Relaxed structures: I41md NbAs(001) on Pnma Sr3SiO(001)

6 cells of NbAs(001) on 1 of Sr3SiO(001), with [010] along [100]; the film is strained by +2.9% and −2.9% in the plane and +0.3% along its normal. The learned potential PET-MAD placed the film on the substrate, for up to three pairs of terminations. DFT then relaxed up to 6 Å on each side of the interface, with the rest of the substrate held and the rest of the film rigid, and the same atoms of each slab alone.

The interface (24 As, 24 Nb, 14 O, 14 Si and 42 Sr atoms), relaxed in r2SCAN+rVV10:
118
Lattice="7.1072 0 0 0 10.0566 0 0 0 50.4" pbc="T T F"
Sr 5.824 5.06 7.459
Sr 5.819 10.026 7.457
Sr 3.343 2.517 8.422
O 3.723 0.046 8.753
O 3.723 4.984 8.755
Sr 3.45 7.542 8.855
Si 6.992 7.544 8.865
Si 6.879 2.513 8.953
Sr 1.541 0.147 10.221
Sr 1.543 4.88 10.227
Sr 5.056 0.238 10.814
Sr 5.056 4.787 10.813
Sr 7.034 7.542 11.975
Si 3.354 2.515 12.283
O 7.098 5.041 12.322
Si 3.598 7.54 12.272
O 7.098 10.041 12.322
Sr 0.044 2.514 12.678
Sr 1.954 5.318 13.882
Sr 1.954 9.767 13.882
Sr 5.507 5.318 14.239
Sr 5.507 9.767 14.239
Sr 3.598 2.514 15.443
O 3.554 0 15.841
O 3.554 5.028 15.841
Si 0.117 7.543 15.816
Si 6.99 2.514 15.866
Sr 3.509 7.543 16.238
Sr 1.6 0.29 17.442
Sr 1.6 4.738 17.442
Sr 5.154 0.29 17.799
Sr 5.154 4.738 17.799
Sr 7.063 7.543 19.003
O 0 0 19.401
Si 3.437 2.514 19.376
O 0 5.028 19.401
Si 3.671 7.543 19.426
Sr 0.044 2.514 19.799
Sr 1.954 5.318 21.003
Sr 1.954 9.767 21.003
Sr 5.507 5.318 21.36
Sr 5.507 9.767 21.36
Sr 3.598 2.514 22.564
Si 0.117 7.543 22.936
O 3.554 0 22.961
Si 6.99 2.514 22.986
O 3.554 5.028 22.961
Sr 3.509 7.543 23.359
Sr 1.6 0.29 24.563
Sr 1.6 4.738 24.563
Sr 5.154 0.29 24.92
Sr 5.154 4.738 24.92
Sr 7.063 7.543 26.124
Si 3.432 2.514 26.458
Si 3.828 7.541 26.451
O 0.042 5.035 26.591
O 0.042 10.049 26.591
Sr 7.089 2.513 27.017
Sr 2.28 5.236 27.792
Sr 2.281 9.847 27.791
Sr 5.698 5.358 28.847
Sr 5.698 9.721 28.85
O 3.502 5.1 29.755
O 3.502 9.98 29.755
Sr 3.803 2.512 30.005
Si 6.847 2.51 30.369
Sr 3.67 7.538 30.677
Si 6.904 7.537 31.087
Sr 1.566 0.231 31.161
Sr 1.566 4.788 31.161
Nb 6.308 2.505 32.997
Nb 6.32 5.979 33.229
Nb 6.321 9.088 33.231
Nb 2.824 2.505 33.557
Nb 2.804 5.876 33.717
Nb 2.804 9.189 33.716
As 0.885 0.845 34.15
As 0.884 4.165 34.149
As 4.665 0.836 34.186
As 4.667 4.173 34.186
As 0.934 7.532 34.313
As 4.641 7.533 34.329
Nb 1.01 2.505 36.203
Nb 4.585 2.505 36.244
Nb 0.997 5.83 36.255
Nb 4.587 5.837 36.283
Nb 0.997 9.236 36.255
Nb 4.587 9.229 36.283
As 2.792 0.844 37.224
As 6.354 0.85 37.227
As 2.792 4.165 37.224
As 6.354 4.16 37.227
As 2.79 7.533 37.237
As 6.354 7.533 37.237
Nb 1.02 0.828 39.161
Nb 4.574 0.828 39.161
Nb 1.02 4.181 39.161
Nb 4.574 4.181 39.161
Nb 1.02 7.533 39.161
Nb 4.574 7.533 39.161
As 2.797 2.504 40.155
As 6.351 2.504 40.155
As 2.797 5.856 40.155
As 6.351 5.856 40.155
As 2.797 9.208 40.155
As 6.351 9.208 40.155
Nb 2.797 0.828 42.177
Nb 6.351 0.828 42.177
Nb 2.797 4.18 42.177
Nb 6.351 4.18 42.177
Nb 2.797 7.532 42.177
Nb 6.351 7.532 42.177
As 1.017 2.505 43.094
As 4.571 2.505 43.094
As 1.017 5.857 43.094
As 4.571 5.857 43.094
As 1.017 9.21 43.094
As 4.571 9.21 43.094

The slab of Pnma Sr3SiO(001) alone (14 O, 14 Si and 42 Sr atoms), relaxed in r2SCAN+rVV10:
70
Lattice="7.1072 0 0 0 10.0566 0 0 0 38.4" pbc="T T F"
Sr 5.824 5.06 7.259
Sr 5.819 10.026 7.258
Sr 3.343 2.517 8.223
O 3.723 0.046 8.553
O 3.723 4.984 8.555
Sr 3.45 7.542 8.655
Si 6.992 7.544 8.665
Si 6.879 2.513 8.754
Sr 1.541 0.147 10.022
Sr 1.543 4.88 10.027
Sr 5.056 0.238 10.614
Sr 5.056 4.787 10.614
Sr 7.034 7.542 11.776
Si 3.354 2.515 12.084
O 7.098 5.041 12.123
Si 3.598 7.54 12.072
O 7.098 10.041 12.123
Sr 0.044 2.514 12.479
Sr 1.954 5.318 13.683
Sr 1.954 9.767 13.683
Sr 5.507 5.318 14.04
Sr 5.507 9.767 14.04
Sr 3.598 2.514 15.244
O 3.554 0 15.641
O 3.554 5.028 15.641
Si 0.117 7.543 15.616
Si 6.99 2.514 15.666
Sr 3.509 7.543 16.039
Sr 1.6 0.29 17.243
Sr 1.6 4.738 17.243
Sr 5.154 0.29 17.6
Sr 5.154 4.738 17.6
Sr 7.063 7.543 18.804
O 0 0 19.201
Si 3.437 2.514 19.177
O 0 5.028 19.201
Si 3.671 7.543 19.226
Sr 0.044 2.514 19.599
Sr 1.954 5.318 20.803
Sr 1.954 9.767 20.803
Sr 5.507 5.318 21.16
Sr 5.507 9.767 21.16
Sr 3.598 2.514 22.364
Si 0.117 7.543 22.737
O 3.554 0 22.762
Si 6.99 2.514 22.786
O 3.554 5.028 22.762
Sr 3.509 7.543 23.159
Sr 1.6 0.29 24.363
Sr 1.6 4.738 24.363
Sr 5.154 0.29 24.72
Sr 5.154 4.738 24.72
Sr 7.063 7.543 25.924
O 7.103 0.016 26.286
O 7.103 5.013 26.286
Si 3.506 2.514 26.357
Si 3.744 7.543 26.362
Sr 0.065 2.515 26.605
Sr 2.026 5.245 27.803
Sr 2.026 9.841 27.803
Sr 5.546 5.158 28.372
Sr 5.546 9.929 28.371
Si 0.129 2.515 29.717
Sr 3.644 2.515 29.71
Si 0.219 7.543 29.691
O 3.355 5.064 29.843
O 3.355 10.023 29.843
Sr 3.743 7.544 30.048
Sr 1.277 0.037 31.171
Sr 1.277 4.993 31.171

The strained slab of I41md NbAs(001) alone (24 As and 24 Nb atoms), relaxed in r2SCAN+rVV10:
48
Lattice="7.1072 0 0 0 10.0566 0 0 0 23.04" pbc="T T F"
Nb 6.358 2.504 6.494
Nb 6.361 5.879 6.5
Nb 6.361 9.175 6.5
Nb 2.807 2.501 6.813
Nb 2.804 5.85 6.78
Nb 2.804 9.207 6.785
As 0.954 0.819 7.398
As 4.657 0.817 7.396
As 0.956 4.183 7.403
As 4.655 4.185 7.402
As 0.973 7.527 7.435
As 4.638 7.528 7.431
Nb 1.028 2.5 9.428
Nb 4.585 2.5 9.427
Nb 1.026 5.85 9.439
Nb 4.587 5.85 9.438
Nb 1.027 9.208 9.437
Nb 4.586 9.207 9.436
As 2.807 0.826 10.416
As 6.36 0.827 10.412
As 2.807 4.174 10.417
As 6.36 4.174 10.413
As 2.807 7.529 10.42
As 6.36 7.529 10.417
Nb 1.03 0.824 12.35
Nb 4.583 0.824 12.35
Nb 1.03 4.177 12.35
Nb 4.583 4.177 12.35
Nb 1.03 7.529 12.35
Nb 4.583 7.529 12.35
As 2.807 2.5 13.344
As 6.36 2.5 13.344
As 2.807 5.852 13.344
As 6.36 5.852 13.344
As 2.807 9.204 13.344
As 6.36 9.204 13.344
Nb 2.807 0.824 15.366
Nb 6.361 0.824 15.366
Nb 2.807 4.176 15.366
Nb 6.361 4.176 15.366
Nb 2.807 7.528 15.366
Nb 6.361 7.528 15.366
As 1.027 2.501 16.283
As 4.581 2.501 16.283
As 1.027 5.853 16.283
As 4.581 5.853 16.283
As 1.027 9.206 16.283
As 4.581 9.206 16.283

The interface (24 As, 24 Nb, 14 O, 14 Si and 42 Sr atoms), relaxed in r2SCAN+rVV10:
118
Lattice="7.1072 0 0 0 10.0566 0 0 0 50.4" pbc="T T F"
Sr 0.956 9.999 7.526
Sr 5.997 5.068 7.578
Sr 3.593 2.464 8.471
O 3.12 0.026 8.758
O 3.875 4.967 8.83
Sr 3.546 7.569 8.909
Si 7.077 7.533 9.012
Si 7.031 2.485 9.062
Sr 1.688 4.856 10.341
Sr 5.299 0.147 10.608
Sr 1.795 0.265 10.75
Sr 5.162 4.786 10.909
Sr 7.073 7.525 12.101
Si 3.502 2.482 12.403
Si 3.632 7.553 12.367
O 0.04 5.03 12.457
O 7.1 10.038 12.466
Sr 0.044 2.514 12.817
Sr 1.954 5.318 14.021
Sr 1.954 9.767 14.021
Sr 5.507 5.318 14.378
Sr 5.507 9.767 14.378
Sr 3.598 2.514 15.582
O 3.554 0 15.979
Si 6.99 2.514 16.004
O 3.554 5.028 15.979
Si 0.117 7.543 15.954
Sr 3.509 7.543 16.377
Sr 1.6 0.29 17.581
Sr 1.6 4.738 17.581
Sr 5.154 0.29 17.938
Sr 5.154 4.738 17.938
Sr 7.063 7.543 19.142
O 0 0 19.539
Si 3.437 2.514 19.515
O 0 5.028 19.539
Si 3.671 7.543 19.564
Sr 0.044 2.514 19.937
Sr 1.954 5.318 21.141
Sr 1.954 9.767 21.141
Sr 5.507 5.318 21.498
Sr 5.507 9.767 21.498
Sr 3.598 2.514 22.702
O 3.554 0 23.1
Si 6.99 2.514 23.124
O 3.554 5.028 23.1
Si 0.117 7.543 23.075
Sr 3.509 7.543 23.497
Sr 1.6 0.29 24.701
Sr 1.6 4.738 24.701
Sr 5.154 0.29 25.058
Sr 5.154 4.738 25.058
Sr 7.063 7.543 26.262
O 7.1 5.036 26.595
Si 3.603 7.721 26.645
Si 3.474 2.47 26.734
O 7.039 0.007 26.752
Sr 0.072 2.523 27.078
Sr 2.144 5.304 27.934
Sr 5.159 9.888 28.312
Sr 5.606 5.216 28.745
Sr 1.658 9.864 28.72
O 3.492 5.131 29.802
Si 7.05 2.656 30.24
Sr 3.631 2.65 30.267
Si 7.074 7.552 30.307
Sr 3.694 7.473 30.674
O 3.585 0.024 30.866
Sr 1.538 5.055 31.14
Sr 6.019 0.113 31.414
Nb 3.132 0.26 32.959
Nb 6.831 3.08 33.033
Nb 6.806 7.058 33.037
Nb 3.323 3.506 33.539
Nb 3.342 6.475 33.687
As 5.359 5.02 34.005
As 1.72 8.363 34.028
As 4.873 8.511 34.013
As 4.979 1.675 34.148
As 1.238 5.037 34.125
Nb 6.971 10.045 34.051
As 1.59 1.826 34.241
Nb 1.434 6.773 36.139
Nb 5.007 6.77 36.105
Nb 1.477 0.059 36.234
Nb 4.962 0.064 36.212
Nb 1.438 3.444 36.218
Nb 5.013 3.421 36.156
As 3.238 5.113 37.145
As 6.774 8.441 37.142
As 3.237 1.776 37.173
As 6.774 1.751 37.176
As 6.764 5.117 37.159
As 3.233 8.409 37.157
Nb 1.449 1.746 39.093
Nb 5.002 1.746 39.093
Nb 1.449 5.098 39.093
Nb 5.002 5.098 39.093
Nb 1.449 8.45 39.093
Nb 5.002 8.45 39.093
As 3.226 0.069 40.087
As 6.779 0.069 40.087
As 3.226 3.421 40.087
As 6.779 3.421 40.087
As 3.226 6.774 40.087
As 6.779 6.774 40.087
Nb 3.226 1.745 42.109
Nb 6.78 1.745 42.109
Nb 3.226 5.098 42.109
Nb 6.78 5.098 42.109
Nb 3.226 8.45 42.109
Nb 6.78 8.45 42.109
As 1.446 0.07 43.026
As 5 0.07 43.026
As 1.446 3.423 43.026
As 5 3.423 43.026
As 1.446 6.775 43.026
As 5 6.775 43.026

The slab of Pnma Sr3SiO(001) alone (14 O, 14 Si and 42 Sr atoms), relaxed in r2SCAN+rVV10:
70
Lattice="7.1072 0 0 0 10.0566 0 0 0 38.4" pbc="T T F"
Sr 5.997 5.068 7.242
Sr 0.956 9.999 7.191
Sr 3.593 2.464 8.136
O 3.12 0.026 8.422
O 3.875 4.967 8.495
Sr 3.546 7.569 8.573
Si 7.031 2.485 8.726
Si 7.077 7.533 8.676
Sr 1.688 4.856 10.006
Sr 5.299 0.147 10.273
Sr 1.795 0.265 10.414
Sr 5.162 4.786 10.573
Sr 7.073 7.525 11.765
Si 3.632 7.553 12.031
Si 3.502 2.482 12.068
O 0.04 5.03 12.122
O 7.1 10.038 12.131
Sr 0.044 2.514 12.481
Sr 1.954 5.318 13.685
Sr 1.954 9.767 13.685
Sr 5.507 5.318 14.042
Sr 5.507 9.767 14.042
Sr 3.598 2.514 15.246
O 3.554 0 15.644
O 3.554 5.028 15.644
Si 0.117 7.543 15.619
Si 6.99 2.514 15.668
Sr 3.509 7.543 16.041
Sr 1.6 0.29 17.245
Sr 1.6 4.738 17.245
Sr 5.154 0.29 17.602
Sr 5.154 4.738 17.602
Sr 7.063 7.543 18.806
O 0 0 19.204
Si 3.437 2.514 19.179
O 0 5.028 19.204
Si 3.671 7.543 19.229
Sr 0.044 2.514 19.601
Sr 1.954 5.318 20.805
Sr 1.954 9.767 20.805
Sr 5.507 5.318 21.162
Sr 5.507 9.767 21.162
Sr 3.598 2.514 22.366
Si 0.117 7.543 22.739
O 3.554 0 22.764
Si 6.99 2.514 22.789
O 3.554 5.028 22.764
Sr 3.509 7.543 23.162
Sr 1.6 0.29 24.366
Sr 1.6 4.738 24.366
Sr 5.154 0.29 24.722
Sr 5.154 4.738 24.722
Sr 7.063 7.543 25.927
O 0.01 0.021 26.276
O 7.064 5.023 26.285
Si 3.478 2.503 26.402
Si 3.606 7.581 26.37
Sr 0.033 2.535 26.615
Sr 1.941 5.246 27.84
Sr 5.315 9.837 28.001
Sr 1.794 9.926 28.134
Sr 5.422 5.184 28.413
Si 0.039 2.523 29.714
Si 0.081 7.573 29.706
Sr 3.554 2.49 29.803
O 3.235 5.08 29.898
O 3.994 10.042 29.98
Sr 3.521 7.601 30.143
Sr 6.136 0.06 31.245
Sr 1.133 4.992 31.189
